Relaxed structures: Im-3m Na(110) on P4/mbm Nb3Si2(110)

8 cells of Na(110) on 3 of Nb3Si2(110), with [1-1-2] along [1-11]; the film is strained by +2.4% and −1.6% in the plane and −0.3% along its normal. The learned potential PET-MAD placed the film on the substrate, for up to three pairs of terminations. DFT then relaxed up to 6 Å on each side of the interface, with the rest of the substrate held and the rest of the film rigid, and the same atoms of each slab alone.

The interface (Na32Nb54Si36), relaxed in r2SCAN+rVV10:
122
Lattice="3.4974 9.5031 0 -10.4923 0 0 0 0 38.4" pbc="T T F"
Si -7.005 7.126 7.066
Si -3.507 7.126 7.066
Si -0.01 7.126 7.066
Nb -8.741 2.376 7.653
Nb -5.243 2.376 7.653
Nb -1.746 2.376 7.653
Nb -6.997 0.04 8.153
Nb -3.499 0.04 8.153
Nb -0.002 0.04 8.153
Nb -6.992 4.71 8.156
Nb -3.495 4.71 8.156
Nb 0.003 4.71 8.156
Nb -5.247 7.131 9.018
Nb -1.749 7.131 9.018
Nb 1.748 7.131 9.018
Si -6.993 2.374 9.407
Si -3.496 2.374 9.407
Si 0.002 2.374 9.407
Si -6.994 5.907 10.542
Si -3.497 5.907 10.542
Si 0.001 5.907 10.542
Si -6.995 8.349 10.543
Si -3.498 8.349 10.543
Si 0 8.349 10.543
Nb -8.743 0.753 10.601
Nb -5.246 0.753 10.601
Nb -1.748 0.753 10.601
Nb -8.741 4.001 10.601
Nb -5.244 4.001 10.601
Nb -1.746 4.001 10.601
Si -6.995 2.376 11.774
Si -3.497 2.376 11.774
Si 0 2.376 11.774
Nb -5.247 7.128 12.202
Nb -1.749 7.128 12.202
Nb 1.748 7.128 12.202
Nb -6.995 0 12.925
Nb -3.497 0 12.925
Nb 0 0 12.925
Nb -6.995 4.752 12.925
Nb -3.497 4.752 12.925
Nb 0 4.752 12.925
Nb -8.744 2.376 13.669
Nb -5.246 2.376 13.669
Nb -1.749 2.376 13.669
Si -6.995 7.127 14.091
Si -3.497 7.127 14.091
Si 0 7.127 14.091
Si -6.995 1.167 15.3
Si -3.497 1.167 15.3
Si 0 1.167 15.3
Si -6.995 3.585 15.3
Si -3.497 3.585 15.3
Si 0 3.585 15.3
Nb -5.246 5.495 15.3
Nb -1.749 5.495 15.3
Nb 1.749 5.495 15.3
Nb -5.246 8.759 15.3
Nb -1.749 8.759 15.3
Nb 1.749 8.759 15.3
Si -6.995 7.128 16.503
Si -3.491 7.127 16.514
Si -0.005 7.128 16.514
Nb -8.744 2.376 16.908
Nb -5.245 2.371 16.908
Nb -1.749 2.381 16.908
Nb -6.991 0 17.691
Nb -3.498 0.001 17.693
Nb -0.001 0.005 17.688
Nb -6.993 4.747 17.688
Nb -3.496 4.75 17.694
Nb -0.003 4.752 17.691
Nb -5.251 7.132 18.377
Nb -1.748 7.128 18.403
Nb 1.755 7.123 18.378
Si -6.99 2.359 18.96
Si -3.497 2.376 18.964
Si -0.005 2.394 18.961
Nb -5.231 0.627 19.736
Nb -8.764 0.658 19.722
Nb -1.729 0.664 19.726
Nb -8.723 4.096 19.721
Nb -5.264 4.087 19.726
Nb -1.765 4.126 19.738
Si 0.028 5.96 20.145
Si -3.524 8.296 20.143
Si -6.98 5.97 20.155
Si -3.542 5.97 20.153
Si -7.005 8.284 20.157
Si 0.046 8.286 20.154
Na -7.002 2.235 22.126
Na -3.51 2.356 22.071
Na -0.008 2.541 22.13
Na -1.738 7.132 22.341
Na 1.795 5.667 22.643
Na -5.252 8.598 22.644
Na -5.168 5.33 22.711
Na 1.718 8.93 22.71
Na -6.746 0.076 25.429
Na 0.184 1.176 25.486
Na -3.379 2.398 25.511
Na -6.972 3.611 25.5
Na -0.052 4.726 25.483
Na -3.432 6.056 25.635
Na -6.928 7.144 25.603
Na 0.087 8.246 25.651
Na -1.658 0.021 28.448
Na -5.155 1.208 28.448
Na -8.653 2.396 28.448
Na -1.658 3.584 28.448
Na -5.155 4.772 28.448
Na 1.839 5.96 28.448
Na -1.658 7.148 28.448
Na -5.155 8.336 28.448
Na -6.904 0.025 31.396
Na 0.091 1.212 31.396
Na -3.406 2.4 31.396
Na -6.904 3.588 31.396
Na 0.091 4.776 31.396
Na -3.406 5.964 31.396
Na -6.904 7.152 31.396
Na 0.091 8.34 31.396

The strained slab of Im-3m Na(110) alone (Na32), relaxed in r2SCAN+rVV10:
32
Lattice="3.4974 9.5031 0 -10.4923 0 0 0 0 22.4" pbc="T T F"
Na -1.651 0.007 6.837
Na -5.147 1.2 6.834
Na -8.641 2.388 6.834
Na -1.655 3.563 6.815
Na -5.15 4.762 6.849
Na -1.652 7.133 6.846
Na -5.149 8.329 6.811
Na 1.851 5.943 6.852
Na 0.112 1.19 9.707
Na -3.399 2.369 9.715
Na -6.906 3.553 9.72
Na 0.087 4.76 9.71
Na -3.4 5.93 9.721
Na -6.875 7.131 9.711
Na 0.12 8.305 9.719
Na -3.387 9.49 9.709
Na -1.649 0.026 12.642
Na -5.146 1.214 12.642
Na -8.644 2.402 12.642
Na -1.649 3.59 12.642
Na -5.146 4.777 12.642
Na 1.849 5.965 12.642
Na -1.649 7.153 12.642
Na -5.146 8.341 12.642
Na -6.895 0.03 15.589
Na 0.1 1.218 15.589
Na -3.397 2.406 15.589
Na -6.895 3.594 15.589
Na 0.1 4.781 15.589
Na -3.397 5.969 15.589
Na -6.895 7.157 15.589
Na 0.1 8.345 15.589
